Relaxed structures from a DFT study of these cases, among others:
- the reaction Ga(CH3)* + F* + CH4(g) → Ga(CH3)2* + HF(g) at the added Ga atom (originally bonded to 6 F) on GaF3(01-12) with one added GaF3 unit
- the reaction Ga(CH3)2* + F* → GaF(CH3)2(g) at the added Ga atom (originally bonded to 6 F) on GaF3(01-12) with one added GaF3 unit
- the reaction Ga* + 3 F* → GaF3(g) at the added Ga atom (originally bonded to 6 F) on GaF3(01-12) with one added GaF3 unit
- the reaction Ga* + 3 F* + 2 CH4(g) → GaF(CH3)2(g) + 2 HF(g) at the added Ga atom (originally bonded to 6 F) on GaF3(01-12) with one added GaF3 unit
- the etch reaction GaF3(s) + 2 CH4(g) → GaF(CH3)2(g) + 2 HF(g) of bulk GaF3 (R-3c)
- gaseous GaF(CH3)2
- the reaction Ga(CH3)* + F* + Al(CH3)3(g) → Ga(CH3)2* + AlF(CH3)2(g) at the added Ga atom (originally bonded to 6 F) on GaF3(01-12) with one added GaF3 unit
- the reaction Ga* + 3 F* + 2 Al(CH3)3(g) → GaF(CH3)2(g) + 2 AlF(CH3)2(g) at the added Ga atom (originally bonded to 6 F) on GaF3(01-12) with one added GaF3 unit

They can include metastable forms and reference structures, such as a clean host or a free molecule. Learned potentials proposed many of the starting structures, and made any amorphous part.

A slab (C2F145Ga49H6), relaxed in r2SCAN+rVV10 with the first 56 atoms held:
202
Lattice="14.2072 0 0 0.9766 14.1736 0 0 0 32.5" pbc="T T F"
F 6.819 0.623 6
F 13.922 0.623 6
F 3.511 4.167 6.001
F 10.614 4.166 6
F 7.306 7.71 6
F 14.411 7.71 6.001
F 3.999 11.253 6.001
F 11.103 11.253 6
F 2.131 0.551 7.268
F 9.235 0.551 7.268
F 4.355 1.89 7.332
F 11.459 1.89 7.331
F 5.927 4.095 7.269
F 13.031 4.095 7.268
F 1.047 5.433 7.332
F 8.151 5.433 7.331
F 2.62 7.638 7.269
F 9.723 7.638 7.268
F 4.843 8.977 7.332
F 11.947 8.977 7.331
F 6.415 11.182 7.269
F 13.519 11.181 7.269
F 1.536 12.52 7.332
F 8.639 12.52 7.331
Ga 0.254 0.226 7.605
Ga 7.357 0.226 7.605
Ga 4.05 3.77 7.606
Ga 11.153 3.77 7.605
Ga 0.742 7.313 7.606
Ga 7.846 7.313 7.605
Ga 4.538 10.857 7.606
Ga 11.642 10.857 7.605
Ga 3.792 0.278 8.02
Ga 10.896 0.278 8.02
Ga 0.484 3.821 8.02
Ga 7.588 3.821 8.02
Ga 4.28 7.365 8.02
Ga 11.384 7.365 8.02
Ga 0.973 10.908 8.02
Ga 8.076 10.908 8.02
F 7.137 2.047 8.249
F 14.241 2.047 8.249
F 2.252 3.317 8.225
F 9.355 3.317 8.225
F 3.829 5.591 8.25
F 10.933 5.591 8.249
F 6.048 6.86 8.226
F 13.151 6.86 8.225
F 7.626 9.134 8.249
F 14.729 9.134 8.25
F 2.74 10.403 8.226
F 9.844 10.403 8.225
F 4.318 12.678 8.249
F 11.421 12.678 8.249
F 6.536 13.947 8.225
F 13.639 13.947 8.225
F 4.57 3.448 9.467
F 11.675 3.441 9.462
F 1.269 6.981 9.46
F 8.363 6.991 9.466
F 5.068 10.533 9.462
F 12.136 10.564 9.503
F 1.757 14.076 9.463
F 8.853 14.081 9.468
F 3.418 0.881 9.71
F 10.522 0.866 9.714
F 7.211 4.42 9.71
F 14.319 4.42 9.711
F 3.909 7.966 9.711
F 11.01 7.955 9.71
F 7.721 11.512 9.714
F 14.808 11.528 9.7
F 1.522 9.321 10.844
F 2.961 11.521 10.833
F 5.766 0.893 10.86
F 12.876 0.878 10.852
F 1.013 2.239 10.878
F 8.113 2.245 10.877
F 2.46 4.428 10.862
F 9.561 4.429 10.856
F 4.808 5.789 10.878
F 11.914 5.775 10.862
F 6.256 7.974 10.864
F 13.364 7.959 10.852
F 8.604 9.33 10.876
F 10.068 11.528 10.935
F 5.3 12.877 10.874
F 12.406 12.862 10.927
Ga 0.468 0.462 11.213
Ga 7.571 0.468 11.222
Ga 4.264 4.012 11.219
Ga 11.366 4.006 11.213
Ga 0.96 7.553 11.206
Ga 8.064 7.555 11.219
Ga 4.758 11.1 11.212
Ga 11.869 11.086 11.309
Ga 1.219 11.096 11.446
Ga 4.026 0.477 11.479
Ga 11.128 0.467 11.482
Ga 0.716 4.014 11.48
Ga 7.82 4.018 11.48
Ga 11.62 7.545 11.478
Ga 4.515 7.563 11.481
Ga 8.315 11.106 11.487
F 2.218 0.054 11.828
F 9.316 0.06 11.838
F 3.731 2.304 11.843
F 10.832 2.301 11.827
F 6.01 3.599 11.83
F 13.116 3.592 11.826
F 0.431 5.843 11.838
F 7.523 5.845 11.837
F 2.706 7.142 11.828
F 9.806 7.125 11.824
F 4.221 9.393 11.838
F 11.316 9.357 11.842
F 13.646 10.638 11.807
F 6.499 10.685 11.822
F 0.936 12.922 11.845
F 8.003 12.938 11.839
F 0.1 1.095 12.988
F 7.191 1.113 12.987
F 10.993 4.637 12.982
F 3.894 4.65 12.99
F 0.595 8.199 12.973
F 7.689 8.184 12.99
F 4.381 11.739 12.985
F 11.605 11.643 13.104
F 4.558 0.135 13.239
F 11.691 0.179 13.227
F 1.256 3.666 13.235
F 8.351 3.68 13.24
F 5.042 7.226 13.243
F 12.156 7.158 13.223
F 1.82 10.746 13.184
F 8.82 10.756 13.238
F 2.467 1.027 14.442
F 9.567 1.071 14.448
F 13.381 4.571 14.442
F 1.56 5.98 14.448
F 12.451 9.452 14.377
F 13.948 11.691 14.38
F 4.845 2.444 14.487
F 11.968 2.45 14.487
F 6.265 4.572 14.461
F 8.638 5.986 14.486
F 2.959 8.118 14.464
F 10.064 8.099 14.458
F 5.322 9.533 14.488
F 6.756 11.658 14.45
F 9.122 13.088 14.476
F 2.051 13.075 14.557
Ga 0.667 0.717 14.679
Ga 7.771 0.704 14.674
Ga 4.466 4.244 14.679
Ga 11.573 4.244 14.672
Ga 1.161 7.774 14.657
Ga 8.263 7.787 14.682
Ga 4.961 11.334 14.671
Ga 12.148 11.252 14.895
Ga 1.463 11.295 14.998
Ga 4.272 0.681 15.093
Ga 11.364 0.684 15.078
Ga 0.968 4.233 15.087
Ga 8.072 4.222 15.099
Ga 4.764 7.764 15.103
Ga 11.88 7.771 15.069
Ga 8.572 11.309 15.096
F 10.373 10.843 15.336
F 13.247 0.248 15.391
F 6.121 0.259 15.379
F 0.518 2.384 15.449
F 7.604 2.375 15.441
F 2.822 3.792 15.375
F 9.926 3.79 15.37
F 4.303 5.917 15.443
F 11.426 5.909 15.428
F 6.61 7.33 15.375
F 13.749 7.323 15.379
F 1.004 9.476 15.398
F 8.082 9.452 15.442
F 3.296 10.895 15.375
F 4.793 13 15.44
F 11.863 13.06 15.35
F 12.739 10.891 16.599
F 3.881 1.224 16.701
F 11.063 1.247 16.704
F 0.623 4.815 16.692
F 7.713 4.777 16.71
F 4.389 8.333 16.707
F 11.542 8.252 16.71
F 1.137 11.785 16.721
F 8.176 11.878 16.696
H 13.978 8.69 17.885
H 13.248 13.593 18.028
Ga 13.97 11.177 18.113
H 1.409 9.265 18.293
C 14.552 9.38 18.504
C 13.4 12.869 18.829
H 12.456 12.748 19.36
H 14.378 9.123 19.548
H 14.137 13.266 19.527

A slab (C2F145Ga49H6), relaxed in r2SCAN+rVV10 with the first 56 atoms held:
202
Lattice="14.2072 0 0 0.9766 14.1736 0 0 0 32.5" pbc="T T F"
F 6.819 0.623 6
F 13.922 0.623 6
F 3.511 4.167 6.001
F 10.614 4.166 6
F 7.306 7.71 6
F 14.411 7.71 6.001
F 3.999 11.253 6.001
F 11.103 11.253 6
F 2.131 0.551 7.268
F 9.235 0.551 7.268
F 4.355 1.89 7.332
F 11.459 1.89 7.331
F 5.927 4.095 7.269
F 13.031 4.095 7.268
F 1.047 5.433 7.332
F 8.151 5.433 7.331
F 2.62 7.638 7.269
F 9.723 7.638 7.268
F 4.843 8.977 7.332
F 11.947 8.977 7.331
F 6.415 11.182 7.269
F 13.519 11.181 7.269
F 1.536 12.52 7.332
F 8.639 12.52 7.331
Ga 0.254 0.226 7.605
Ga 7.357 0.226 7.605
Ga 4.05 3.77 7.606
Ga 11.153 3.77 7.605
Ga 0.742 7.313 7.606
Ga 7.846 7.313 7.605
Ga 4.538 10.857 7.606
Ga 11.642 10.857 7.605
Ga 3.792 0.278 8.02
Ga 10.896 0.278 8.02
Ga 0.484 3.821 8.02
Ga 7.588 3.821 8.02
Ga 4.28 7.365 8.02
Ga 11.384 7.365 8.02
Ga 0.973 10.908 8.02
Ga 8.076 10.908 8.02
F 7.137 2.047 8.249
F 14.241 2.047 8.249
F 2.252 3.317 8.225
F 9.355 3.317 8.225
F 3.829 5.591 8.25
F 10.933 5.591 8.249
F 6.048 6.86 8.226
F 13.151 6.86 8.225
F 7.626 9.134 8.249
F 14.729 9.134 8.25
F 2.74 10.403 8.226
F 9.844 10.403 8.225
F 4.318 12.678 8.249
F 11.421 12.678 8.249
F 6.536 13.947 8.225
F 13.639 13.947 8.225
F 11.67 3.443 9.462
F 4.567 3.453 9.467
F 1.268 6.986 9.459
F 8.365 6.99 9.464
F 5.061 10.537 9.462
F 12.127 10.567 9.502
F 1.748 14.086 9.467
F 8.848 14.085 9.467
F 3.426 0.873 9.712
F 10.531 0.856 9.718
F 7.219 4.414 9.713
F 14.323 4.412 9.714
F 3.919 7.957 9.714
F 10.999 7.952 9.705
F 7.725 11.505 9.714
F 14.828 11.507 9.71
F 5.762 0.891 10.882
F 12.867 0.881 10.883
F 1.008 2.238 10.895
F 8.11 2.241 10.89
F 2.456 4.426 10.883
F 9.559 4.428 10.881
F 4.808 5.782 10.892
F 11.908 5.767 10.863
F 6.259 7.968 10.886
F 13.363 7.952 10.858
F 1.524 9.316 10.875
F 8.605 9.321 10.884
F 2.956 11.518 10.869
F 5.299 12.873 10.887
F 10.061 11.519 10.953
F 12.397 12.855 10.951
Ga 0.462 0.46 11.224
Ga 7.565 0.465 11.224
Ga 4.261 4.009 11.221
Ga 11.363 3.999 11.216
Ga 0.962 7.553 11.209
Ga 8.067 7.551 11.217
Ga 4.754 11.097 11.216
Ga 11.864 11.081 11.314
Ga 4.02 0.468 11.491
Ga 11.122 0.46 11.498
Ga 0.712 4.009 11.491
Ga 7.816 4.01 11.489
Ga 11.617 7.537 11.459
Ga 4.514 7.555 11.491
Ga 1.217 11.09 11.486
Ga 8.307 11.098 11.491
F 2.213 0.052 11.817
F 9.307 0.058 11.825
F 3.728 2.3 11.824
F 10.826 2.298 11.817
F 6.007 3.598 11.822
F 13.109 3.597 11.822
F 0.428 5.842 11.82
F 7.527 5.842 11.82
F 2.705 7.134 11.817
F 9.808 7.124 11.827
F 11.32 9.343 11.816
F 4.222 9.385 11.822
F 13.634 10.63 11.787
F 6.495 10.675 11.805
F 0.917 12.922 11.825
F 8.001 12.931 11.822
F 0.116 1.082 13.012
F 7.204 1.089 13.01
F 3.904 4.625 13.011
F 11.008 4.623 13.009
F 0.599 8.168 12.997
F 7.717 8.164 13.012
F 4.408 11.713 13.004
F 11.583 11.579 13.129
F 12.127 7.145 13.22
F 1.752 10.762 13.245
F 4.51 0.143 13.267
F 11.619 0.165 13.264
F 1.201 3.687 13.269
F 8.309 3.682 13.266
F 5.01 7.221 13.264
F 8.752 10.742 13.259
F 3.81 2.284 14.542
F 10.914 2.28 14.539
F 0.501 5.831 14.54
F 7.613 5.828 14.522
F 2.724 7.078 14.536
F 11.359 9.278 14.466
F 4.298 9.357 14.534
F 13.691 10.622 14.454
F 1.008 12.913 14.54
F 8.047 12.923 14.533
F 2.229 0.021 14.557
F 9.316 0.02 14.558
F 6.024 3.555 14.56
F 13.126 3.569 14.563
F 9.822 7.071 14.636
F 6.503 10.623 14.561
Ga 0.456 0.518 14.721
Ga 7.554 0.518 14.714
Ga 4.254 4.059 14.716
Ga 11.354 4.05 14.711
Ga 0.961 7.604 14.697
Ga 8.04 7.605 14.717
Ga 4.74 11.142 14.711
Ga 11.913 11.047 14.944
Ga 7.822 4.004 15.148
Ga 4.511 7.543 15.147
Ga 11.639 7.532 15.057
Ga 1.201 11.08 15.124
Ga 8.306 11.101 15.132
Ga 11.129 0.442 15.152
Ga 4.026 0.457 15.154
Ga 0.722 4.005 15.155
F 1.03 2.133 15.41
F 8.12 2.131 15.411
F 4.827 5.664 15.407
F 11.913 5.677 15.414
F 13.484 7.88 15.431
F 1.528 9.187 15.415
F 8.62 9.196 15.426
F 10.131 11.465 15.369
F 5.31 12.752 15.404
F 12.457 12.788 15.36
F 5.896 0.809 15.467
F 13.012 0.817 15.464
F 2.593 4.345 15.465
F 9.701 4.34 15.465
F 6.384 7.873 15.473
F 3.085 11.414 15.452
F 12.209 10.461 16.664
F 3.513 0.831 16.775
F 10.613 0.847 16.768
F 7.327 4.411 16.767
F 14.408 4.403 16.771
F 3.989 7.9 16.77
F 11.201 7.88 16.79
F 7.788 11.42 16.77
F 14.961 11.432 16.773
H 14.373 9.206 18.012
H 9.518 10.097 18.094
H 13.764 7.543 18.238
Ga 11.883 9.23 18.171
C 13.658 8.583 18.551
C 10.218 9.861 18.896
H 9.769 9.111 19.548
H 10.383 10.768 19.48
H 13.885 8.644 19.615
